Relaxed surfaces of TaLi3As4Cs4 (I-42m)

Miller indices refer to the conventional cell with roughly a = 6.4 Å, c = 16.7 Å. A slab's termination, or an adsorbate's site, needn't be the most stable one. Unless it was free, the lattice is the bulk crystal's, which may come from another functional.

A (001) slab (8 As, 8 Cs, 6 Li and 2 Ta atoms), relaxed in r2SCAN+rVV10:
24
Lattice="6.487 0 0 0 6.487 0 0 0 30.505" pbc="T T F"
Cs 1.748 1.748 8.138
Cs 4.739 4.739 8.138
As 5.009 1.478 9.754
As 1.478 5.009 9.754
Ta 0 0 11.109
Li 3.244 0 11.112
Li 0 3.244 11.112
Li 3.244 3.244 11.096
As 1.471 1.471 12.472
As 5.016 5.016 12.472
Cs 4.699 1.788 14.058
Cs 1.788 4.699 14.058
Cs 1.455 1.455 16.447
Cs 5.032 5.032 16.447
As 4.715 1.772 18.033
As 1.772 4.715 18.033
Li 0 0 19.409
Li 3.244 0 19.393
Li 0 3.244 19.393
Ta 3.244 3.244 19.396
As 1.765 1.765 20.751
As 4.722 4.722 20.751
Cs 4.992 1.495 22.367
Cs 1.495 4.992 22.367

A (001) slab (12 As, 12 Cs, 9 Li and 3 Ta atoms), relaxed in r2SCAN+rVV10 with the first 12 atoms held:
36
Lattice="6.487 0 0 0 6.487 0 0 0 38.7704" pbc="T T F"
Cs 1.466 1.466 16.455
Cs 5.021 5.021 16.455
As 4.721 1.766 18.016
As 1.766 4.721 18.016
Li 0 0 19.385
Li 3.244 0 19.385
Li 0 3.244 19.385
Ta 3.244 3.244 19.385
As 1.766 1.766 20.754
As 4.721 4.721 20.754
Cs 5.021 1.466 22.315
Cs 1.466 5.021 22.315
Cs 1.748 1.748 8.138
Cs 4.739 4.739 8.138
As 5.009 1.478 9.754
As 1.478 5.009 9.754
Ta 0 0 11.109
Li 3.244 0 11.112
Li 0 3.244 11.112
Li 3.244 3.244 11.096
As 1.471 1.471 12.472
As 5.016 5.016 12.472
Cs 4.699 1.788 14.058
Cs 1.788 4.699 14.058
Cs 1.788 1.788 24.712
Cs 4.699 4.699 24.712
As 5.016 1.471 26.299
As 1.471 5.016 26.299
Ta 0 0 27.661
Li 3.244 0 27.658
Li 0 3.244 27.658
Li 3.244 3.244 27.675
As 1.478 1.478 29.016
As 5.009 5.009 29.016
Cs 4.739 1.748 30.632
Cs 1.748 4.739 30.632
